Relaxed surfaces of Hf3Mo2N3 (I4/mmm)

Miller indices refer to the conventional cell with roughly a = 3.2 Å, c = 20.3 Å. A slab's termination, or an adsorbate's site, needn't be the most stable one. Unless it was free, the lattice is the bulk crystal's, which may come from another functional.

A (001) slab (Hf3Mo2N3), relaxed in r2SCAN with the first 5 atoms held:
8
Lattice="3.1826 0 0 0 3.1826 0 0 0 22.9327" pbc="T T F"
N 1.591 1.591 6.24
Hf 0 0 6.376
N 0 0 8.411
Hf 1.591 1.591 8.674
Mo 0 0 10.604
Mo 1.591 1.591 11.978
Hf 0 0 13.893
N 1.591 1.591 14.203

A (001) slab with O added as an adsorbate (Hf12Mo8N12O), relaxed in r2SCAN with the first 16 atoms held:
33
Lattice="6.3652 0 0 0 6.3652 0 0 0 22.9327" pbc="T T F"
N 1.591 1.591 6.22
N 4.774 1.591 6.22
N 1.591 4.774 6.22
N 4.774 4.774 6.22
Hf 0 0 6.531
Hf 3.183 0 6.531
Hf 0 3.183 6.531
Hf 3.183 3.183 6.531
Mo 1.591 1.591 8.444
Mo 4.774 1.591 8.444
Mo 1.591 4.774 8.444
Mo 4.774 4.774 8.444
Mo 0 0 9.828
Mo 3.183 0 9.828
Mo 0 3.183 9.828
Mo 3.183 3.183 9.828
Hf 4.774 1.546 11.786
Hf 1.591 1.57 11.752
Hf 1.591 4.796 11.752
Hf 4.774 4.819 11.786
N 3.206 3.183 12
N 6.342 3.183 12
N 3.19 0 12.109
N 6.358 0 12.109
N 1.591 1.718 13.959
Hf 0.003 3.183 14.022
Hf 3.18 3.183 14.022
N 1.591 4.647 13.959
N 4.774 1.582 14.251
N 4.774 4.784 14.251
Hf 0.11 0 14.351
Hf 3.072 0 14.351
O 1.591 0 15.751

A (001) slab with O added as an adsorbate (Hf12Mo8N12O), relaxed in r2SCAN with the first 16 atoms held:
33
Lattice="6.3652 0 0 0 6.3652 0 0 0 22.9327" pbc="T T F"
N 1.591 1.591 6.22
N 4.774 1.591 6.22
N 1.591 4.774 6.22
N 4.774 4.774 6.22
Hf 0 0 6.531
Hf 3.183 0 6.531
Hf 0 3.183 6.531
Hf 3.183 3.183 6.531
Mo 1.591 1.591 8.444
Mo 4.774 1.591 8.444
Mo 1.591 4.774 8.444
Mo 4.774 4.774 8.444
Mo 0 0 9.828
Mo 3.183 0 9.828
Mo 0 3.183 9.828
Mo 3.183 3.183 9.828
Hf 1.568 1.568 11.78
Hf 4.799 1.568 11.78
Hf 1.568 4.799 11.78
Hf 4.8 4.8 11.779
N 0.001 0.001 12.022
N 3.184 0.001 12.042
N 0.001 3.184 12.042
N 3.184 3.184 12.03
Hf 3.185 0.002 14.092
N 1.617 1.617 14.138
N 4.752 1.616 14.14
Hf 0.002 3.185 14.092
Hf 3.185 3.185 14.057
N 1.616 4.752 14.14
N 4.752 4.752 14.142
Hf 0.003 0.003 14.578
O 0.013 0.013 16.362
